Relaxed structures from a DFT study of Si substituting for Ti at the metastable form of the coincidence interface of C54 TiSi2(001) with N-terminated TiN(111)

They can include metastable forms and reference structures, such as a clean host or a free molecule. Learned potentials proposed many of the starting structures, and made any amorphous part.

A slab (N76Si81Ti96, net moment 1.1 μB), relaxed in r2SCAN with the first 59 atoms held:
253
Lattice="11.873 4.1324 0 2.3153 12.3972 0 0 0 33.23" pbc="T T F"
Ti 6.681 12.847 12.448
Ti 1.513 0.639 12.522
Ti 5.979 2.877 12.541
Ti 7.616 5.262 12.514
Ti 4.733 5.464 12.549
Ti 12.098 7.407 12.549
Ti 9.21 7.651 12.517
Ti 6.356 7.856 12.505
Ti 3.435 8.077 12.505
Ti 7.928 10.238 12.548
Ti 5.11 10.427 12.481
Ti 3.102 3.053 12.57
Ti 10.534 5.026 12.566
Ti 1.791 5.681 12.616
Ti 10.799 10.035 12.579
Ti 2.23 10.663 12.608
Ti 12.423 12.433 12.615
Ti 9.538 12.677 12.582
Ti 11.206 15.053 12.567
N 4.486 2.087 13.59
N 1.609 2.26 13.645
N 10.602 6.675 13.614
N 7.726 6.929 13.596
N 1.984 7.333 13.628
N 6.113 4.529 13.705
N 6.452 9.472 13.668
N 5.291 12.108 13.702
N 9.004 4.4 13.827
N 9.258 9.31 13.815
N 3.703 9.65 13.781
N 10.833 11.763 13.75
N 7.948 11.984 13.769
N 2.391 12.278 13.806
N 9.711 14.342 13.759
N 12.093 9.033 13.856
N 12.606 14.183 13.867
N 3.217 4.712 14.22
N 4.814 7.095 14.188
Si 4.128 8.533 15.147
Ti 4.155 11.219 15.131
Si 6.618 12.36 15.052
Ti 9.077 11.016 15.167
Si 8.97 5.514 15.3
Ti 6.744 7.011 15.324
Ti 11.276 15.274 15.314
Si 1.839 1.852 15.378
Ti 4.311 2.91 15.352
Si 6.627 4.293 15.409
Si 4.253 5.746 15.351
Ti 11.431 7.12 15.373
Si 9.136 8.355 15.383
Si 6.536 9.832 15.397
Si 11.361 12.067 15.446
Si 13.204 13.62 15.448
Si 9.004 14.188 15.393
Si 11.645 4.557 15.455
Ti 1.834 7.019 15.526
Si 11.561 9.672 15.485
Si 1.997 4.238 15.583
N 4.492 2.131 6.512
N 1.606 2.35 6.519
N 8.991 4.295 6.523
N 6.107 4.516 6.523
N 3.222 4.738 6.53
N 10.604 6.695 6.522
N 7.722 6.907 6.512
N 4.834 7.121 6.518
N 1.954 7.342 6.543
N 12.217 9.093 6.538
N 9.342 9.304 6.518
N 6.456 9.517 6.503
N 3.566 9.732 6.517
N 10.96 11.694 6.539
N 8.079 11.915 6.509
N 5.188 12.133 6.5
N 2.306 12.348 6.519
N 12.568 14.083 6.536
N 9.697 14.304 6.526
Ti 2.987 1.402 7.331
Ti 11.981 5.747 7.349
Ti 9.1 5.964 7.343
Ti 6.218 6.186 7.342
Ti 7.836 8.576 7.332
Ti 4.951 8.792 7.333
Ti 9.45 10.969 7.347
Ti 6.569 11.188 7.317
Ti 3.688 11.401 7.332
Ti 8.185 13.583 7.337
Ti 7.484 3.576 7.351
Ti 4.6 3.795 7.351
Ti 1.721 4.011 7.361
Ti 3.334 6.403 7.363
Ti 10.717 8.356 7.354
Ti 2.071 9.008 7.37
Ti 12.329 10.752 7.383
Ti 11.067 13.358 7.368
Ti 12.682 15.75 7.355
N 1.493 0.676 8.874
N 5.998 2.849 8.876
N 3.106 3.077 8.881
N 10.494 5.024 8.886
N 7.62 5.236 8.879
N 4.72 5.457 8.894
N 1.838 5.677 8.906
N 12.101 7.426 8.885
N 9.222 7.637 8.881
N 6.335 7.842 8.867
N 3.453 8.063 8.886
N 10.834 10.031 8.911
N 7.962 10.245 8.867
N 5.07 10.464 8.858
N 2.19 10.673 8.889
N 12.447 12.419 8.912
N 9.58 12.639 8.891
N 6.693 12.863 8.865
N 11.199 15.027 8.9
Ti 4.495 2.158 10.019
Ti 1.605 2.348 10.042
Ti 9 4.295 10.035
Ti 10.61 6.686 10.038
Ti 7.711 6.892 10.024
Ti 4.83 7.116 10.024
Ti 9.339 9.3 10.03
Ti 6.451 9.513 10.016
Ti 3.571 9.724 10.036
Ti 8.079 11.912 10.008
Ti 5.183 12.124 9.986
Ti 9.698 14.315 10.037
Ti 6.108 4.52 10.07
Ti 3.228 4.74 10.069
Ti 1.955 7.326 10.095
Ti 12.222 9.089 10.064
Ti 10.96 11.698 10.091
Ti 2.311 12.333 10.059
Ti 12.584 14.077 10.069
N 6.578 11.177 11.229
N 2.993 1.411 11.259
N 7.504 3.576 11.299
N 4.599 3.806 11.309
N 1.727 4.014 11.32
N 12.001 5.738 11.29
N 9.12 5.966 11.294
N 6.207 6.178 11.291
N 3.331 6.391 11.328
N 10.719 8.375 11.299
N 7.827 8.577 11.268
N 4.96 8.772 11.256
N 2.068 9.005 11.328
N 9.433 10.984 11.323
N 3.706 11.385 11.295
N 11.063 13.375 11.332
N 8.193 13.595 11.264
N 12.706 15.745 11.328
N 12.322 10.753 11.353
Ti 3.022 9.072 17.389
Ti 7.818 9.075 17.416
Si 7.786 11.818 17.402
Ti 10.166 13.201 17.441
Ti 5.476 13.254 17.372
Si 7.787 3.538 17.549
Ti 10.214 4.949 17.464
Ti 5.461 4.988 17.481
Si 7.915 6.37 17.536
Si 5.424 7.723 17.476
Si 10.208 10.434 17.54
Si 5.448 10.579 17.463
Si 2.997 11.788 17.479
Si 12.574 14.668 17.534
Si 0.79 2.261 17.626
Si 5.508 2.251 17.576
Si 3.118 3.59 17.593
Si 3.146 6.336 17.563
Si 10.188 7.661 17.581
Ti 12.628 9.086 17.656
Si 12.509 11.77 17.704
Si 7.876 10.494 19.549
Si 3.122 2.191 19.641
Si 10.279 6.326 19.647
Si 5.512 6.384 19.608
Si 3.01 7.74 19.628
Si 7.825 7.71 19.592
Ti 5.434 9.121 19.587
Si 3.093 10.484 19.617
Si 10.154 11.815 19.649
Si 5.375 11.859 19.57
Ti 7.813 13.203 19.628
Ti 0.725 0.796 19.681
Si 5.446 3.569 19.667
Si 10.176 3.572 19.658
Ti 3.101 4.976 19.698
Ti 7.854 4.957 19.66
Ti 10.225 9.075 19.701
Ti 12.539 13.251 19.712
Si 10.216 14.606 19.67
Si 0.708 3.535 19.754
Si 12.6 10.483 19.767
Si 4.278 1.542 21.747
Ti 4.259 7.02 21.712
Ti 9.052 7.047 21.722
Si 6.671 8.396 21.685
Si 4.22 9.792 21.748
Ti 6.609 11.123 21.657
Ti 1.954 2.876 21.846
Ti 6.659 2.883 21.827
Si 4.311 4.288 21.82
Si 9.089 4.253 21.776
Si 6.6 5.62 21.765
Si 1.876 5.66 21.842
Si 8.951 9.788 21.771
Si 4.298 12.532 21.814
Si 9.032 12.556 21.813
Ti 13.748 15.312 21.79
Si 11.387 5.64 21.869
Si 1.904 8.433 21.855
Si 11.428 8.419 21.895
Ti 11.343 11.148 21.857
Si 11.302 13.882 21.903
Si 4.282 8.387 23.739
Si 6.593 12.422 23.692
Si 4.384 5.713 23.84
Si 8.879 5.692 23.774
Si 8.886 8.422 23.844
Si 6.748 9.713 23.789
Si 1.79 4.342 23.92
Ti 6.638 7.072 23.886
Si 2.015 1.377 24.048
Ti 4.249 3.007 24.017
Si 6.752 4.374 23.963
Si 11.692 4.351 23.951
Ti 1.95 7.056 24.046
Si 11.529 9.718 24.034
Ti 4.333 11.116 24.015
Ti 8.942 11.089 24.028
Si 11.526 12.41 24.024
Si 8.624 13.784 23.992
Si 13.664 14.052 23.951
Ti 11.405 7.05 24.091
Ti 11.393 15.342 24.06
Si 10.216 5.116 25.643
Si 3.118 8.961 25.7
Si 9.937 12.856 25.725
Si 3.056 5.276 25.803
Si 5.595 8.697 25.79
Si 10.029 9.109 25.773
Si 8.633 7.044 25.902
Si 6.535 10.913 25.856
Ti 6.278 13.439 25.856
Si 2.081 2.937 25.965
Ti 6.746 2.885 26.048
Ti 5.709 5.429 25.983
Ti 12.434 13.52 26.083
Si 4.388 3.387 26.74
Si 9.166 3.353 26.718

A slab (N76Si80Ti97, net moment 0.9 μB), relaxed in r2SCAN with the first 59 atoms held:
253
Lattice="11.873 4.1324 0 2.3153 12.3972 0 0 0 33.23" pbc="T T F"
Ti 6.681 12.847 12.448
Ti 1.513 0.639 12.522
Ti 5.979 2.877 12.541
Ti 7.616 5.262 12.514
Ti 4.733 5.464 12.549
Ti 12.098 7.407 12.549
Ti 9.21 7.651 12.517
Ti 6.356 7.856 12.505
Ti 3.435 8.077 12.505
Ti 7.928 10.238 12.548
Ti 5.11 10.427 12.481
Ti 3.102 3.053 12.57
Ti 10.534 5.026 12.566
Ti 1.791 5.681 12.616
Ti 10.799 10.035 12.579
Ti 2.23 10.663 12.608
Ti 12.423 12.433 12.615
Ti 9.538 12.677 12.582
Ti 11.206 15.053 12.567
N 4.486 2.087 13.59
N 1.609 2.26 13.645
N 10.602 6.675 13.614
N 7.726 6.929 13.596
N 1.984 7.333 13.628
N 6.113 4.529 13.705
N 6.452 9.472 13.668
N 5.291 12.108 13.702
N 9.004 4.4 13.827
N 9.258 9.31 13.815
N 3.703 9.65 13.781
N 10.833 11.763 13.75
N 7.948 11.984 13.769
N 2.391 12.278 13.806
N 9.711 14.342 13.759
N 12.093 9.033 13.856
N 12.606 14.183 13.867
N 3.217 4.712 14.22
N 4.814 7.095 14.188
Si 4.128 8.533 15.147
Ti 4.155 11.219 15.131
Si 6.618 12.36 15.052
Ti 9.077 11.016 15.167
Si 8.97 5.514 15.3
Ti 6.744 7.011 15.324
Ti 11.276 15.274 15.314
Si 1.839 1.852 15.378
Ti 4.311 2.91 15.352
Si 6.627 4.293 15.409
Si 4.253 5.746 15.351
Ti 11.431 7.12 15.373
Si 9.136 8.355 15.383
Si 6.536 9.832 15.397
Si 11.361 12.067 15.446
Si 13.204 13.62 15.448
Si 9.004 14.188 15.393
Si 11.645 4.557 15.455
Ti 1.834 7.019 15.526
Si 11.561 9.672 15.485
Si 1.997 4.238 15.583
N 4.492 2.131 6.512
N 1.606 2.35 6.52
N 8.991 4.295 6.523
N 6.107 4.516 6.523
N 3.222 4.738 6.53
N 10.604 6.695 6.522
N 7.722 6.906 6.512
N 4.834 7.121 6.518
N 1.954 7.342 6.543
N 12.217 9.093 6.538
N 9.342 9.304 6.518
N 6.456 9.517 6.503
N 3.566 9.732 6.517
N 10.96 11.694 6.539
N 8.079 11.915 6.509
N 5.188 12.133 6.5
N 2.306 12.348 6.519
N 12.568 14.083 6.536
N 9.697 14.304 6.526
Ti 2.987 1.401 7.331
Ti 11.981 5.747 7.349
Ti 9.1 5.964 7.343
Ti 6.218 6.186 7.342
Ti 7.836 8.576 7.332
Ti 4.951 8.792 7.333
Ti 9.45 10.969 7.347
Ti 6.569 11.188 7.317
Ti 3.688 11.401 7.332
Ti 8.185 13.583 7.337
Ti 7.484 3.576 7.351
Ti 4.6 3.795 7.351
Ti 1.721 4.011 7.361
Ti 3.334 6.402 7.363
Ti 10.717 8.356 7.354
Ti 2.071 9.008 7.37
Ti 12.329 10.752 7.383
Ti 11.067 13.358 7.368
Ti 12.682 15.75 7.355
N 1.493 0.676 8.874
N 5.998 2.849 8.876
N 3.105 3.077 8.881
N 10.494 5.024 8.886
N 7.62 5.236 8.879
N 4.72 5.457 8.894
N 1.838 5.677 8.906
N 12.101 7.426 8.885
N 9.222 7.636 8.881
N 6.335 7.842 8.867
N 3.453 8.063 8.886
N 10.834 10.031 8.911
N 7.962 10.245 8.867
N 5.07 10.464 8.858
N 2.19 10.673 8.89
N 12.447 12.419 8.912
N 9.579 12.639 8.892
N 6.693 12.863 8.865
N 11.199 15.027 8.9
Ti 4.495 2.157 10.019
Ti 1.605 2.348 10.043
Ti 9 4.295 10.035
Ti 10.61 6.686 10.038
Ti 7.711 6.892 10.024
Ti 4.83 7.116 10.024
Ti 9.339 9.3 10.03
Ti 6.451 9.513 10.016
Ti 3.571 9.724 10.036
Ti 8.079 11.912 10.008
Ti 5.183 12.124 9.986
Ti 9.698 14.315 10.037
Ti 6.108 4.52 10.07
Ti 3.228 4.74 10.069
Ti 1.955 7.326 10.095
Ti 12.222 9.089 10.065
Ti 10.96 11.697 10.091
Ti 2.312 12.333 10.059
Ti 12.584 14.077 10.069
N 6.578 11.177 11.228
N 2.993 1.411 11.26
N 7.504 3.576 11.299
N 4.599 3.806 11.309
N 1.727 4.014 11.32
N 12.001 5.738 11.29
N 9.12 5.966 11.294
N 6.207 6.177 11.291
N 3.331 6.391 11.327
N 10.719 8.375 11.299
N 7.827 8.576 11.267
N 4.96 8.772 11.256
N 2.069 9.005 11.328
N 9.433 10.984 11.323
N 3.706 11.385 11.295
N 11.064 13.375 11.332
N 8.192 13.595 11.264
N 12.706 15.745 11.328
N 12.322 10.753 11.353
Ti 3.021 9.066 17.389
Ti 7.818 9.075 17.419
Si 7.785 11.811 17.411
Ti 10.163 13.198 17.445
Ti 5.476 13.251 17.373
Si 7.786 3.536 17.549
Ti 5.459 4.985 17.487
Ti 10.213 4.95 17.46
Si 7.912 6.371 17.537
Si 5.424 7.721 17.477
Si 10.208 10.435 17.536
Si 5.449 10.572 17.464
Si 2.998 11.779 17.465
Si 12.568 14.669 17.532
Si 5.506 2.249 17.581
Si 0.786 2.272 17.619
Si 3.118 3.59 17.595
Si 3.145 6.335 17.566
Si 10.19 7.666 17.576
Ti 12.63 9.091 17.653
Si 12.508 11.77 17.703
Ti 0.73 0.784 19.646
Si 3.129 2.189 19.643
Si 10.162 3.581 19.647
Si 10.268 6.328 19.639
Si 5.506 6.383 19.618
Si 3.011 7.735 19.634
Si 7.822 7.707 19.599
Ti 5.436 9.115 19.589
Si 3.095 10.475 19.605
Si 7.883 10.489 19.562
Si 5.386 11.851 19.574
Ti 7.814 13.199 19.637
Si 0.706 3.54 19.745
Si 5.445 3.561 19.679
Ti 3.102 4.975 19.703
Ti 7.845 4.959 19.66
Ti 10.214 9.079 19.696
Si 10.16 11.807 19.654
Ti 12.541 13.252 19.705
Si 10.207 14.605 19.672
Si 12.587 10.489 19.768
Ti 4.251 7.022 21.733
Ti 9.048 7.046 21.727
Si 6.666 8.391 21.698
Si 4.221 9.791 21.745
Ti 6.61 11.105 21.671
Ti 13.746 15.312 21.749
Si 4.274 1.518 21.762
Ti 1.944 2.864 21.849
Ti 6.66 2.874 21.843
Si 4.307 4.283 21.838
Si 9.071 4.282 21.773
Si 6.595 5.631 21.77
Si 11.407 5.62 21.782
Si 1.877 5.686 21.839
Si 8.956 9.749 21.819
Si 4.297 12.516 21.788
Si 9.043 12.535 21.815
Si 1.9 8.435 21.852
Si 11.421 8.459 21.852
Ti 11.352 11.158 21.883
Si 11.295 13.871 21.882
Si 6.562 12.383 23.72
Si 9.106 5.689 23.846
Si 4.227 8.399 23.755
Si 6.78 9.701 23.811
Si 11.53 4.313 23.944
Si 1.786 4.386 23.902
Si 6.797 4.416 23.937
Si 4.37 5.702 23.865
Ti 11.462 7.035 23.887
Ti 6.606 7.062 23.909
Si 8.877 8.369 23.907
Si 13.649 14.078 23.893
Si 1.958 1.323 24.02
Ti 4.221 2.987 24.026
Ti 4.314 11.105 24.001
Si 8.575 13.705 23.95
Ti 11.387 15.365 23.984
Ti 1.938 7.055 24.059
Si 11.482 9.713 24.091
Ti 8.952 11.095 24.053
Si 11.553 12.461 24.08
Si 2.999 9.01 25.704
Si 9.95 12.888 25.725
Si 3.021 5.258 25.821
Si 10.218 8.431 25.803
Si 5.491 8.806 25.765
Ti 6.601 2.806 25.937
Si 1.987 2.914 25.908
Ti 10.539 5.563 25.912
Si 8.245 6.619 25.89
Si 6.543 10.939 25.875
Ti 6.128 13.433 25.866
Ti 5.743 5.36 25.991
Ti 12.282 14.057 26.037
Si 8.617 4.084 26.493
Si 4.312 3.365 26.745

A slab (N76Si81Ti96, net moment 0.9 μB), relaxed in r2SCAN with the first 59 atoms held:
253
Lattice="11.873 4.1324 0 2.3153 12.3972 0 0 0 33.23" pbc="T T F"
Ti 6.681 12.847 12.448
Ti 1.513 0.639 12.522
Ti 5.979 2.877 12.541
Ti 7.616 5.262 12.514
Ti 4.733 5.464 12.549
Ti 12.098 7.407 12.549
Ti 9.21 7.651 12.517
Ti 6.356 7.856 12.505
Ti 3.435 8.077 12.505
Ti 7.928 10.238 12.548
Ti 5.11 10.427 12.481
Ti 3.102 3.053 12.57
Ti 10.534 5.026 12.566
Ti 1.791 5.681 12.616
Ti 10.799 10.035 12.579
Ti 2.23 10.663 12.608
Ti 12.423 12.433 12.615
Ti 9.538 12.677 12.582
Ti 11.206 15.053 12.567
N 4.486 2.087 13.59
N 1.609 2.26 13.645
N 10.602 6.675 13.614
N 7.726 6.929 13.596
N 1.984 7.333 13.628
N 6.113 4.529 13.705
N 6.452 9.472 13.668
N 5.291 12.108 13.702
N 9.004 4.4 13.827
N 9.258 9.31 13.815
N 3.703 9.65 13.781
N 10.833 11.763 13.75
N 7.948 11.984 13.769
N 2.391 12.278 13.806
N 9.711 14.342 13.759
N 12.093 9.033 13.856
N 12.606 14.183 13.867
N 3.217 4.712 14.22
N 4.814 7.095 14.188
Si 4.128 8.533 15.147
Ti 4.155 11.219 15.131
Si 6.618 12.36 15.052
Ti 9.077 11.016 15.167
Si 8.97 5.514 15.3
Ti 6.744 7.011 15.324
Ti 11.276 15.274 15.314
Si 1.839 1.852 15.378
Ti 4.311 2.91 15.352
Si 6.627 4.293 15.409
Si 4.253 5.746 15.351
Ti 11.431 7.12 15.373
Si 9.136 8.355 15.383
Si 6.536 9.832 15.397
Si 11.361 12.067 15.446
Si 13.204 13.62 15.448
Si 9.004 14.188 15.393
Si 11.645 4.557 15.455
Ti 1.834 7.019 15.526
Si 11.561 9.672 15.485
Si 1.997 4.238 15.583
N 4.492 2.131 6.512
N 1.606 2.35 6.519
N 8.991 4.295 6.523
N 6.107 4.516 6.523
N 3.222 4.738 6.53
N 10.604 6.695 6.522
N 7.722 6.907 6.512
N 4.834 7.121 6.518
N 1.954 7.342 6.543
N 12.217 9.093 6.538
N 9.342 9.304 6.518
N 6.456 9.517 6.503
N 3.566 9.732 6.517
N 10.96 11.694 6.539
N 8.079 11.915 6.509
N 5.188 12.133 6.5
N 2.306 12.348 6.519
N 12.568 14.083 6.536
N 9.697 14.304 6.526
Ti 2.987 1.402 7.331
Ti 11.981 5.747 7.349
Ti 9.1 5.964 7.343
Ti 6.218 6.186 7.342
Ti 7.836 8.576 7.332
Ti 4.951 8.792 7.333
Ti 9.45 10.969 7.347
Ti 6.569 11.188 7.317
Ti 3.688 11.401 7.332
Ti 8.185 13.583 7.337
Ti 7.484 3.576 7.351
Ti 4.6 3.795 7.351
Ti 1.721 4.011 7.361
Ti 3.334 6.403 7.363
Ti 10.717 8.356 7.354
Ti 2.071 9.008 7.37
Ti 12.33 10.752 7.383
Ti 11.067 13.358 7.368
Ti 12.682 15.75 7.355
N 1.493 0.676 8.874
N 5.998 2.849 8.875
N 3.105 3.077 8.881
N 10.494 5.024 8.886
N 7.62 5.236 8.879
N 4.72 5.457 8.894
N 1.838 5.677 8.906
N 12.101 7.426 8.885
N 9.222 7.636 8.881
N 6.335 7.842 8.867
N 3.453 8.063 8.886
N 10.834 10.031 8.91
N 7.962 10.245 8.867
N 5.07 10.464 8.858
N 2.19 10.673 8.89
N 12.447 12.419 8.912
N 9.579 12.639 8.891
N 6.693 12.863 8.865
N 11.199 15.028 8.9
Ti 4.495 2.157 10.019
Ti 1.605 2.349 10.042
Ti 9 4.295 10.035
Ti 10.61 6.686 10.038
Ti 7.711 6.892 10.023
Ti 4.83 7.116 10.024
Ti 9.339 9.3 10.03
Ti 6.451 9.513 10.017
Ti 3.571 9.724 10.035
Ti 8.079 11.912 10.008
Ti 5.183 12.124 9.986
Ti 9.697 14.315 10.037
Ti 6.108 4.52 10.07
Ti 3.228 4.74 10.069
Ti 1.955 7.325 10.095
Ti 12.222 9.089 10.065
Ti 10.96 11.697 10.091
Ti 2.312 12.333 10.059
Ti 12.584 14.076 10.069
N 6.578 11.177 11.228
N 2.993 1.411 11.26
N 7.504 3.576 11.299
N 4.599 3.806 11.309
N 1.727 4.014 11.32
N 12.001 5.738 11.29
N 9.12 5.966 11.294
N 6.207 6.177 11.291
N 3.331 6.391 11.327
N 10.719 8.375 11.299
N 7.827 8.576 11.267
N 4.96 8.772 11.256
N 2.069 9.005 11.328
N 9.433 10.984 11.322
N 3.706 11.385 11.295
N 11.064 13.375 11.332
N 8.193 13.595 11.264
N 12.706 15.745 11.328
N 12.323 10.753 11.353
Ti 3.022 9.07 17.39
Ti 7.817 9.078 17.432
Si 7.785 11.807 17.415
Ti 10.166 13.194 17.438
Ti 5.476 13.251 17.374
Si 7.795 3.537 17.54
Ti 5.463 4.991 17.482
Ti 10.214 4.955 17.463
Si 7.912 6.38 17.543
Si 5.427 7.724 17.484
Si 10.208 10.431 17.54
Si 5.454 10.58 17.473
Si 3.003 11.786 17.472
Si 12.574 14.679 17.527
Si 5.504 2.242 17.576
Si 0.785 2.271 17.62
Si 3.12 3.593 17.593
Si 3.148 6.338 17.564
Si 10.187 7.668 17.588
Ti 12.629 9.091 17.65
Si 12.508 11.763 17.692
Si 3.116 2.191 19.635
Si 5.517 6.375 19.626
Si 3.03 7.735 19.628
Si 7.829 7.71 19.62
Ti 5.438 9.12 19.598
Si 3.102 10.488 19.615
Si 7.862 10.497 19.587
Si 5.372 11.853 19.591
Ti 7.804 13.197 19.637
Si 10.223 14.595 19.646
Ti 0.727 0.798 19.658
Si 0.687 3.55 19.743
Si 5.451 3.566 19.659
Si 10.166 3.581 19.657
Ti 3.108 4.975 19.698
Ti 7.848 4.954 19.652
Si 10.265 6.333 19.659
Ti 10.205 9.086 19.715
Si 10.148 11.808 19.65
Ti 12.56 13.246 19.681
Si 12.592 10.492 19.756
Ti 4.263 7.014 21.732
Si 6.659 8.397 21.706
Ti 6.605 11.156 21.718
Si 4.25 1.526 21.755
Ti 1.929 2.88 21.814
Ti 6.691 2.904 21.788
Si 4.314 4.258 21.82
Si 9.097 4.327 21.787
Si 6.618 5.615 21.782
Si 11.389 5.629 21.826
Si 1.885 5.681 21.816
Ti 9.034 7.044 21.768
Si 1.899 8.428 21.837
Si 4.234 9.816 21.756
Si 4.265 12.543 21.827
Si 9.025 12.544 21.821
Si 11.324 13.843 21.812
Ti 13.747 15.309 21.774
Si 11.416 8.457 21.881
Si 8.959 9.777 21.854
Ti 11.348 11.156 21.868
Si 4.294 8.4 23.732
Si 6.784 9.712 23.811
Si 6.608 12.544 23.825
Si 11.359 4.296 23.949
Si 1.832 4.384 23.869
Si 4.412 5.643 23.863
Ti 6.603 7.052 23.896
Si 8.906 8.405 23.898
Si 8.728 13.886 23.868
Si 13.695 14.005 23.884
Ti 11.38 15.246 23.896
Si 1.884 1.428 23.975
Ti 4.21 2.942 24.009
Si 6.844 4.289 23.975
Si 9.007 5.732 24.001
Ti 11.504 7.042 23.994
Ti 1.978 7.053 24.018
Ti 4.301 11.145 24.025
Si 11.559 12.44 24.038
Si 11.578 9.748 24.072
Ti 8.934 11.172 24.093
Si 3.128 8.933 25.697
Si 10.038 13.327 25.703
Si 3.101 5.159 25.846
Si 5.587 8.723 25.768
Si 10.135 8.961 25.773
Si 1.931 3.032 25.931
Si 6.601 10.945 25.861
Ti 5.689 5.123 25.976
Si 10.052 6.492 26.023
Ti 5.662 13.292 26.025
Ti 0.461 0.99 26.085
Si 7.785 3.381 26.129
Si 10.159 3.723 26.134
Ti 12.548 13.609 26.066
Si 4.478 3.079 26.606
